Relaxed surfaces of BiTa29N50 (Amm2)

Miller indices refer to the conventional cell with roughly a = 10.3 Å, b = 19.4 Å, c = 10.3 Å. A slab's termination, or an adsorbate's site, needn't be the most stable one. Unless it was free, the lattice is the bulk crystal's, which may come from another functional.

A (010) slab (2 Bi, 100 N and 58 Ta atoms), relaxed in r2SCAN with the first 64 atoms held:
160
Lattice="10.2893 0 0 0 10.3556 0 0 0 32.3263" pbc="T T F"
Ta 7.15 0 13.238
N 8.307 1.833 13.248
N 8.307 8.523 13.248
N 2.723 0 13.269
N 5.627 1.366 13.261
Ta 3.773 1.975 13.26
Ta 6.519 3.207 13.263
N 1.984 3.365 13.256
N 4.665 3.817 13.267
Ta 3.13 5.178 13.262
N 7.595 5.178 13.251
N 4.665 6.539 13.267
N 1.984 6.991 13.256
Ta 6.519 7.149 13.263
Ta 3.773 8.38 13.26
N 5.627 8.989 13.261
N 7.907 0 15.111
Ta 2.011 0 15.182
N 0.486 1.365 15.171
N 3.145 1.826 15.19
Ta 8.928 1.996 15.185
Ta 1.378 3.208 15.18
N 7.125 3.379 15.192
N 9.817 3.824 15.178
N 2.425 5.178 15.193
Ta 8.277 5.178 15.178
N 9.817 6.531 15.178
N 7.125 6.976 15.192
Ta 1.378 7.148 15.18
Ta 8.928 8.359 15.185
N 3.145 8.529 15.19
N 0.486 8.991 15.171
N 2.723 0 17.133
Bi 7.076 0 17.133
N 5.58 1.491 17.133
N 8.352 1.872 17.133
Ta 3.712 1.987 17.133
Ta 6.494 3.289 17.133
N 1.973 3.353 17.133
N 4.642 3.85 17.133
Ta 3.101 5.178 17.133
N 7.61 5.178 17.133
N 4.642 6.505 17.133
N 1.973 7.002 17.133
Ta 6.494 7.066 17.133
Ta 3.712 8.369 17.133
N 8.352 8.483 17.133
N 5.58 8.864 17.133
Ta 2.011 0 19.084
N 0.486 1.365 19.095
N 3.145 1.826 19.075
Ta 8.928 1.996 19.081
Ta 1.378 3.208 19.085
N 7.125 3.379 19.073
N 9.817 3.824 19.088
N 2.425 5.178 19.073
Ta 8.277 5.178 19.088
N 9.817 6.531 19.088
N 7.125 6.976 19.073
Ta 1.378 7.148 19.085
Ta 8.928 8.359 19.081
N 3.145 8.529 19.075
N 0.486 8.991 19.095
N 7.907 0 19.155
Bi 1.813 0 7.152
N 0.266 1.806 7.185
N 10.114 4.482 7.22
N 10.114 5.874 7.22
N 0.266 8.549 7.185
N 7.886 0 7.417
N 3.131 2.098 7.374
N 7.383 3.343 7.38
N 7.383 7.013 7.38
N 3.131 8.257 7.374
Ta 8.669 1.815 7.549
N 2.498 5.178 7.528
Ta 8.669 8.54 7.549
Ta 1.602 3.327 7.573
Ta 8.248 5.178 7.569
Ta 1.602 7.028 7.573
Ta 3.724 1.933 9.22
Ta 3.724 8.423 9.22
N 2.745 0 9.311
N 5.665 1.379 9.299
N 5.665 8.977 9.299
Ta 7.098 0 9.433
N 8.383 1.81 9.417
Ta 6.54 3.2 9.356
N 1.976 3.322 9.434
N 4.706 3.805 9.375
Ta 3.241 5.178 9.412
N 7.69 5.178 9.403
N 4.706 6.55 9.375
N 1.976 7.033 9.434
Ta 6.54 7.156 9.356
N 8.383 8.546 9.417
Ta 2.09 0 11.313
N 7.832 0 11.306
N 0.5 1.346 11.35
N 3.17 1.806 11.31
N 7.119 3.369 11.291
N 2.458 5.178 11.326
N 7.119 6.987 11.291
N 3.17 8.55 11.31
N 0.5 9.01 11.35
Ta 8.963 1.981 11.373
Ta 1.404 3.177 11.363
N 9.827 3.809 11.357
Ta 8.304 5.178 11.365
N 9.827 6.547 11.357
Ta 1.404 7.179 11.363
Ta 8.963 8.375 11.373
N 2.706 0 21.023
Ta 7.146 0 20.981
N 5.62 1.364 20.958
N 8.318 1.836 21.039
Ta 3.774 1.984 20.969
Ta 6.525 3.197 20.97
N 1.971 3.371 21.026
N 4.671 3.814 20.958
Ta 3.142 5.178 20.961
N 7.595 5.178 21.031
N 4.671 6.541 20.958
N 1.971 6.985 21.026
Ta 6.525 7.159 20.97
Ta 3.774 8.372 20.969
N 8.318 8.52 21.039
N 5.62 8.992 20.958
N 7.786 0 22.909
N 3.223 1.867 22.918
N 7.069 3.322 22.924
N 2.554 5.178 22.9
N 7.069 7.033 22.924
N 3.223 8.488 22.918
Ta 2.023 0 23.024
N 0.516 1.377 23.049
Ta 8.919 1.965 23.048
Ta 8.271 5.178 23.032
Ta 8.919 8.39 23.048
N 0.516 8.979 23.049
Ta 1.381 3.221 23.052
N 9.785 3.805 23.052
N 9.785 6.55 23.052
Ta 1.381 7.135 23.052
Ta 7.138 0 24.711
Ta 3.728 1.965 24.749
Ta 3.17 5.178 24.717
Ta 3.728 8.391 24.749
N 2.879 0 24.841
Ta 6.577 3.211 24.753
N 7.419 5.178 24.848
Ta 6.577 7.144 24.753
N 5.582 1.362 24.923
N 8.177 1.77 24.906
N 2.109 3.424 24.897
N 2.109 6.932 24.897
N 8.177 8.585 24.906
N 5.582 8.993 24.923
N 4.713 3.802 24.986
N 4.713 6.554 24.986

A (010) slab (2 Bi, 100 N and 58 Ta atoms), relaxed in r2SCAN:
160
Lattice="10.2893 0 0 0 10.3556 0 0 0 32.3729" pbc="T T F"
N 0.434 1.367 7.392
N 3.033 1.781 7.42
N 7.251 3.422 7.433
N 9.853 3.808 7.395
N 9.853 6.548 7.395
N 7.251 6.934 7.433
N 3.033 8.575 7.42
N 0.434 8.989 7.392
N 8.021 0 7.496
N 2.277 5.178 7.491
Ta 1.986 0 7.581
Ta 8.868 1.97 7.594
Ta 1.426 3.214 7.597
Ta 8.304 5.178 7.634
Ta 1.426 7.141 7.597
Ta 8.868 8.385 7.594
Ta 7.162 0 9.297
N 5.659 1.377 9.262
Ta 3.774 1.975 9.27
Ta 6.524 3.217 9.279
N 4.64 3.81 9.287
Ta 3.125 5.178 9.303
N 4.64 6.546 9.287
Ta 6.524 7.139 9.279
Ta 3.774 8.381 9.27
N 5.659 8.979 9.262
N 2.649 0 9.368
N 8.35 1.87 9.418
N 1.92 3.326 9.426
N 7.674 5.178 9.443
N 1.92 7.03 9.426
N 8.35 8.485 9.418
N 7.868 0 11.321
N 3.23 1.85 11.314
N 7.105 3.359 11.318
N 2.452 5.178 11.317
N 7.105 6.996 11.318
N 3.23 8.506 11.314
Bi 1.934 0 11.404
N 0.43 1.488 11.386
Ta 8.856 1.988 11.394
Ta 1.342 3.287 11.393
N 9.789 3.851 11.409
Ta 8.248 5.178 11.405
N 9.789 6.504 11.409
Ta 1.342 7.069 11.393
Ta 8.856 8.367 11.394
N 0.43 8.868 11.386
Ta 7.15 0 13.276
N 5.633 1.365 13.29
N 8.282 1.828 13.298
Ta 3.786 1.993 13.257
Ta 6.517 3.208 13.271
N 1.994 3.374 13.293
N 4.672 3.825 13.275
Ta 3.141 5.178 13.276
N 7.554 5.178 13.3
N 4.672 6.531 13.275
N 1.994 6.982 13.293
Ta 6.517 7.148 13.271
Ta 3.786 8.362 13.257
N 8.282 8.528 13.298
N 5.633 8.991 13.29
N 2.785 0 13.394
N 7.872 0 15.201
N 0.486 1.366 15.228
N 3.167 1.837 15.226
Ta 8.92 1.976 15.238
Ta 1.379 3.204 15.232
N 7.128 3.367 15.217
N 9.813 3.817 15.218
N 2.459 5.178 15.215
Ta 8.275 5.178 15.234
N 9.813 6.539 15.218
N 7.128 6.989 15.217
Ta 1.379 7.152 15.232
Ta 8.92 8.379 15.238
N 3.167 8.519 15.226
N 0.486 8.989 15.228
Ta 2.012 0 15.258
Ta 7.157 0 17.115
N 5.631 1.366 17.145
N 8.312 1.837 17.147
Ta 3.775 1.976 17.135
Ta 6.524 3.204 17.141
Ta 3.13 5.178 17.139
Ta 6.524 7.152 17.141
Ta 3.775 8.379 17.135
N 8.312 8.519 17.147
N 5.631 8.989 17.145
N 2.727 0 17.172
N 1.983 3.367 17.156
N 4.668 3.817 17.155
N 7.604 5.178 17.158
N 4.668 6.539 17.155
N 1.983 6.989 17.156
N 7.93 0 18.979
Ta 2.005 0 19.097
N 0.488 1.365 19.083
N 3.137 1.828 19.075
Ta 8.93 1.993 19.116
Ta 1.373 3.208 19.102
N 7.138 3.374 19.08
N 9.816 3.825 19.098
N 2.409 5.178 19.072
Ta 8.286 5.178 19.097
N 9.816 6.531 19.098
N 7.138 6.982 19.08
Ta 1.373 7.148 19.102
Ta 8.93 8.362 19.116
N 3.137 8.528 19.075
N 0.488 8.991 19.083
Bi 7.079 0 20.969
N 5.575 1.488 20.987
Ta 3.711 1.988 20.979
Ta 6.487 3.287 20.98
N 4.645 3.851 20.963
Ta 3.103 5.178 20.968
N 4.645 6.504 20.963
Ta 6.487 7.069 20.98
Ta 3.711 8.367 20.979
N 5.575 8.868 20.987
N 2.723 0 21.052
N 8.375 1.85 21.059
N 1.96 3.359 21.054
N 7.596 5.178 21.056
N 1.96 6.996 21.054
N 8.375 8.506 21.059
N 7.065 3.326 22.947
N 2.53 5.178 22.93
N 7.065 7.03 22.947
N 7.794 0 23.005
N 3.205 1.87 22.955
N 3.205 8.485 22.955
Ta 2.017 0 23.076
N 0.514 1.377 23.111
Ta 8.918 1.975 23.103
Ta 1.38 3.217 23.094
N 9.784 3.81 23.086
Ta 8.27 5.178 23.07
N 9.784 6.546 23.086
Ta 1.38 7.139 23.094
Ta 8.918 8.381 23.103
N 0.514 8.979 23.111
Ta 3.16 5.178 24.739
Ta 7.13 0 24.792
Ta 3.724 1.97 24.779
Ta 6.571 3.214 24.776
Ta 6.571 7.141 24.776
Ta 3.724 8.385 24.779
N 2.876 0 24.877
N 2.106 3.422 24.94
N 7.422 5.178 24.882
N 2.106 6.934 24.94
N 5.579 1.367 24.981
N 8.178 1.781 24.953
N 4.708 3.808 24.978
N 4.708 6.548 24.978
N 8.178 8.575 24.953
N 5.579 8.989 24.981

A (031) slab (2 Bi, 100 N and 58 Ta atoms), relaxed in r2SCAN with the first 65 atoms held:
160
Lattice="10.3556 0 0 0 18.22 0 0 0 26.9978" pbc="T T F"
Ta 5.178 1.225 11.341
N 5.178 8.204 11.532
N 1.365 4.48 11.552
N 8.991 4.48 11.552
Ta 1.975 0.679 11.68
Ta 8.38 0.679 11.68
N 3.365 15.03 11.827
N 6.991 15.03 11.827
N 1.872 7.575 11.926
N 8.483 7.575 11.926
Ta 3.208 3.729 12.034
Ta 7.148 3.729 12.034
N 0 14.397 12.208
N 3.817 18.148 12.161
N 6.539 18.148 12.161
Ta 0 3.194 12.372
Ta 5.178 14.055 12.43
N 5.178 2.849 12.602
N 1.366 17.329 12.667
N 8.989 17.329 12.667
Ta 1.975 13.512 12.774
Ta 8.38 13.512 12.774
N 3.379 9.645 12.918
N 6.976 9.645 12.918
N 1.826 2.238 12.982
N 8.529 2.238 12.982
Ta 3.207 16.575 13.143
Ta 7.149 16.575 13.143
N 3.817 12.753 13.242
N 6.539 12.753 13.242
N 0 9.026 13.403
Ta 5.178 8.677 13.543
Ta 0 16.027 13.456
N 5.178 15.658 13.704
N 1.366 11.941 13.758
N 8.989 11.941 13.758
Ta 1.996 8.123 13.883
Ta 8.359 8.123 13.883
N 3.353 4.263 14.004
N 7.002 4.263 14.004
N 1.833 15.052 14.08
N 8.523 15.052 14.08
Ta 3.207 11.184 14.23
Ta 7.149 11.184 14.23
N 0 3.627 14.403
N 3.824 7.373 14.361
N 6.531 7.373 14.361
Ta 5.178 3.307 14.604
Ta 0 10.663 14.587
N 5.178 10.279 14.812
Ta 1.987 2.79 14.929
Ta 8.369 2.79 14.929
N 1.365 6.565 14.876
N 8.991 6.565 14.876
N 3.379 17.087 15.099
N 6.976 17.087 15.099
N 1.833 9.678 15.194
N 8.523 9.678 15.194
Ta 3.208 5.804 15.342
Ta 7.148 5.804 15.342
N 3.85 2.001 15.423
N 6.505 2.001 15.423
N 0 16.381 15.446
Ta 0 5.267 15.677
Ta 5.178 16.103 15.699
N 3.349 18.082 7.447
N 7.007 18.082 7.447
N 0 17.499 7.918
Ta 5.178 17.403 8.126
N 1.485 2.209 8.243
N 8.87 2.209 8.243
Ta 1.913 16.861 8.391
Ta 8.443 16.861 8.391
N 3.373 12.831 8.55
N 6.982 12.831 8.55
Ta 3.031 1.345 8.819
Ta 7.324 1.345 8.819
N 3.854 15.952 8.796
N 6.501 15.952 8.796
Ta 0 1.198 8.913
N 0 12.221 9.011
Ta 5.178 12.102 9.231
N 1.367 15.164 9.317
N 8.988 15.164 9.317
N 5.178 0.631 9.357
Ta 1.96 11.638 9.486
Ta 8.396 11.638 9.486
N 3.411 7.422 9.659
N 6.945 7.422 9.659
Ta 3.214 14.486 9.784
Ta 7.141 14.486 9.784
N 1.943 18.188 9.759
N 8.412 18.188 9.759
N 3.885 10.656 9.904
N 6.471 10.656 9.904
N 0 6.616 10.045
Ta 0 13.932 10.173
N 1.521 9.855 10.278
N 8.835 9.855 10.278
Ta 5.178 6.692 10.362
N 5.178 13.54 10.478
Ta 1.962 6.191 10.639
Ta 8.394 6.191 10.639
N 3.371 2.152 10.657
N 6.985 2.152 10.657
Ta 3.284 9.117 10.833
Ta 7.072 9.117 10.833
N 1.842 12.922 10.845
N 8.513 12.922 10.845
N 0 1.539 11.016
N 3.834 5.232 11.033
N 6.522 5.232 11.033
Bi 0 8.651 11.105
N 5.178 4.958 15.99
N 1.503 1.327 16.073
N 8.852 1.327 16.073
N 3.344 11.793 16.146
N 7.011 11.793 16.146
Ta 1.971 15.58 16.139
Ta 8.385 15.58 16.139
N 1.818 4.348 16.341
N 8.537 4.348 16.341
Ta 3.328 0.27 16.364
Ta 7.028 0.27 16.364
N 0 11.18 16.535
N 3.811 14.85 16.554
N 6.545 14.85 16.554
Bi 0 18.149 16.755
Ta 5.178 10.797 16.858
N 5.178 17.862 16.927
N 1.339 14.067 17.098
N 9.017 14.067 17.098
Ta 1.968 10.247 17.241
Ta 8.388 10.247 17.241
N 3.239 6.529 17.256
N 7.116 6.529 17.256
N 1.967 17.245 17.353
N 8.389 17.245 17.353
Ta 3.225 13.124 17.458
Ta 7.131 13.124 17.458
N 0 5.854 17.652
N 3.811 9.565 17.717
N 6.544 9.565 17.717
Ta 0 12.632 17.764
N 5.178 12.513 17.975
Ta 5.178 5.305 18.099
Ta 2.148 5.151 18.189
Ta 8.208 5.151 18.189
N 1.326 8.767 18.218
N 9.03 8.767 18.218
N 1.805 11.901 18.439
N 8.55 11.901 18.439
Ta 3.263 7.862 18.623
Ta 7.093 7.862 18.623
N 3.694 4.287 18.767
N 6.662 4.287 18.767
Ta 0 7.315 18.877
N 5.178 7.217 19.096
N 1.825 6.631 19.56
N 8.531 6.631 19.56

A (100) slab (1 Bi, 50 N and 29 Ta atoms), relaxed in r2SCAN with the first 30 atoms held:
80
Lattice="10.2893 0 0 -5.1447 9.6829 0 0 0 23.8908" pbc="T T F"
N 9.787 0 9.936
N 4.672 1.955 9.91
N -0.48 3.866 9.902
N 4.665 5.817 9.902
N -0.473 7.728 9.91
N 2.465 0 11.263
Ta 8.245 0 11.263
N 7.57 1.94 11.263
Ta 3.133 1.955 11.263
Ta -2.014 3.87 11.263
N 2.45 3.882 11.263
N -2.695 5.801 11.263
Ta 3.13 5.812 11.263
Ta -2.012 7.728 11.263
N 2.425 7.743 11.263
N 9.787 0 12.59
N 4.672 1.955 12.616
N -0.48 3.866 12.624
N 4.665 5.817 12.624
N -0.473 7.728 12.616
N 7.118 0 13.088
N 1.981 1.94 13.062
N 7.129 3.877 13.076
N 1.984 5.806 13.076
N -3.164 7.742 13.062
Ta 1.349 0 13.152
Ta 6.523 1.953 13.233
Ta 1.375 3.87 13.234
Ta 6.519 5.813 13.234
Ta 1.378 7.73 13.233
N 5.528 1.935 7.436
N 0.388 3.878 7.434
N 5.532 5.805 7.434
N 0.384 7.748 7.436
N 0.386 0 7.458
N 3.184 0 7.928
N 8.335 1.937 7.912
N 3.187 3.874 7.907
N -1.957 5.809 7.907
N 3.19 7.746 7.912
Ta 8.928 0 8.181
Ta 3.786 1.938 8.171
Ta -1.358 3.871 8.162
Ta 3.787 5.812 8.162
Ta -1.359 7.745 8.171
Ta 1.421 0 9.025
Ta 6.564 1.937 9.004
Ta 1.423 3.874 9.002
Ta 6.568 5.809 9.002
Ta 1.419 7.746 9.004
N 7.083 0 9.479
N 1.95 1.941 9.492
N 7.101 3.875 9.492
N 1.956 5.808 9.492
N -3.195 7.742 9.492
Ta 8.956 0 14.355
Ta -1.351 3.837 14.354
Ta 3.794 5.846 14.354
Ta 3.731 1.896 14.467
Ta -1.413 7.787 14.467
N 3.189 3.943 14.564
N -1.956 5.739 14.564
N 3.172 0 14.707
N 8.336 1.918 14.674
N 3.191 7.765 14.674
N 0.424 0 15.07
N 5.596 1.955 15.168
N 0.452 3.863 15.156
N 5.597 5.82 15.156
N 0.452 7.728 15.168
Ta 7.193 1.912 16.218
Ta 2.111 3.967 16.158
Ta -3.033 5.716 16.158
Ta 2.048 7.771 16.218
N 2.732 2.18 16.449
N -2.412 7.503 16.449
Bi 1.928 0 16.639
N 7.652 3.802 16.642
N 2.507 5.881 16.642
N 7.561 0 16.683

A (111) slab (2 Bi, 100 N and 58 Ta atoms), relaxed in r2SCAN with the first 70 atoms held:
160
Lattice="10.9648 0 0 -4.8277 13.7768 0 0 0 29.4369" pbc="T T F"
Ta 0.676 7.46 11.738
N 5.505 12.409 11.766
Ta -3.475 12.769 11.939
Ta 9.497 0.72 12.038
N 0.532 1.063 12.204
Ta 5.373 6.087 12.165
N 1.105 5.576 12.317
Ta 1.566 10.523 12.366
N 7.359 6.219 12.532
N 0.843 12.437 12.495
N 3.588 10.722 12.592
N 5.858 3.987 12.767
N 2.094 8.496 12.782
N 8.628 2.258 12.868
N -2.609 9.193 12.901
Ta 7.894 4.164 12.969
N -2.03 13.611 13.118
Ta 4.082 8.61 13.174
Ta 4.801 0.201 13.316
Ta 1.982 1.874 13.371
Ta -2.186 7.303 13.519
N 3.963 2.265 13.574
Ta 4.974 11.716 13.725
N 4.502 6.708 13.797
N 4.258 13.634 13.847
N -0.195 7.477 13.906
N -3.955 11.902 13.937
N -1.772 5.185 14.133
N 5.505 9.683 14.157
N 1.105 3.334 14.284
Bi 0.403 5.327 14.294
N 0.843 10.403 14.28
N 6.216 1.032 14.501
Ta 7.49 9.808 14.537
Ta 8.212 1.394 14.675
Ta 5.373 3.117 14.77
N 7.359 3.464 14.949
Ta 1.255 8.508 14.893
Ta -2.559 12.896 15.07
N 1.545 1.015 15.218
N 7.9 7.9 15.157
N 3.257 8.624 15.272
N -0.529 13.103 15.305
N -2.03 10.868 15.525
N 4.502 4.654 15.599
N 1.798 6.437 15.559
N 4.258 11.588 15.643
Ta 3.808 6.575 15.716
N 9.631 2.215 15.871
Ta -0.027 11.016 15.914
Ta 0.676 2.515 16.077
Ta 8.779 4.302 16.152
Ta 4.669 9.682 16.263
N -0.195 4.662 16.375
Ta 5.672 0.334 16.455
N 0.4 9.114 16.541
N 4.948 2.25 16.574
N 6.669 9.802 16.625
N 7.697 0.536 16.684
N 5.17 7.589 16.872
N 1.388 12.083 16.892
N 7.9 5.848 16.957
N -3.283 12.796 16.969
Ta 7.194 7.766 17.073
N 2.094 3.416 17.24
Ta 3.384 12.208 17.274
Ta 4.082 3.789 17.404
Ta 1.255 5.508 17.526
Ta -2.846 10.854 17.58
N 3.257 5.868 17.69
N 5.457 4.133 7.491
N 1.436 8.873 8.281
Ta 6.348 2.617 8.356
N 8.27 2.688 8.413
Ta 2.452 7.174 8.557
N 4.339 7.318 8.605
N 2.723 5.167 8.664
N 4.322 12.694 8.742
N 6.455 0.672 8.847
N -1.783 5.548 8.883
Ta 4.775 5.064 9.005
N -1.456 10.088 9.061
Ta 8.483 0.624 9.171
Ta 0.623 10.217 9.357
N -0.135 12.342 9.449
Ta 9.563 3.792 9.49
Ta -1.947 11.947 9.454
N 0.608 3.628 9.705
N 5.118 10.095 9.692
Ta 5.625 8.287 9.791
N 5.51 3.249 9.928
N 7.592 8.293 9.981
N -3.086 13.656 9.987
N 10.003 1.528 10.135
N 6.208 6.021 10.067
N 1.815 6.916 10.323
N 2.122 11.192 10.339
Ta 4.153 11.597 10.325
Ta 1.004 1.694 10.395
Ta 8.207 6.216 10.366
Ta 1.983 4.814 10.619
Ta 1.174 13.338 10.583
Ta -1.973 9.237 10.906
N 3.148 13.732 10.964
N 8.673 4.309 11.122
N 3.938 4.982 11.152
N 0.189 9.511 11.16
N -2.421 11.308 11.205
N 2.438 2.777 11.423
N -1.322 7.323 11.391
N 5.074 1.029 11.472
Ta 4.499 3.006 11.637
N 4.945 7.982 11.583
Ta 9.076 1.481 17.804
N 3.92 10.33 17.936
N 8.554 3.506 18.02
N 0.163 1.78 18.051
N -0.824 10.972 18.053
N -2.365 8.772 18.245
N 4.826 13.291 18.211
N 0.275 6.993 18.324
N 4.982 0.233 18.363
Ta -0.336 9.054 18.382
N 5.564 4.682 18.573
Ta 4.779 6.695 18.749
Ta -4.137 13.431 18.813
Ta 7.667 4.968 18.93
Ta 1.605 2.749 19.025
N 6.701 7.033 19.001
Ta 0.557 12.165 19.025
N -3.61 11.53 19.258
N 3.587 3.092 19.355
N 0.798 4.583 19.431
N 2.529 12.13 19.449
N 7.993 1.26 19.478
N 2.136 0.881 19.641
N 3.81 8.173 19.62
N 1.196 9.776 19.555
Ta 3.333 10.33 19.867
Ta 4.072 0.763 19.994
Ta -0.099 6.228 20.03
N -2.032 5.964 20.127
Ta 8.141 7.962 20.098
Ta 5.061 3.984 20.353
N -0.876 8.386 20.534
Ta 4.068 13.343 20.477
N 7.074 3.908 20.624
N -0.361 12.756 20.576
N 5.943 13.639 20.578
N 4.641 11.258 20.838
N 4.375 5.773 20.894
N 5.266 1.946 21.087
Ta 7.218 1.943 21.053
N 1.427 7.092 21.099
Ta 0.87 8.998 21.238
N 7.113 8.967 21.223
Ta 3.341 7.451 21.271
Bi 6.766 11.099 21.329
N 2.738 9.269 21.852
N 8.159 0.53 21.981
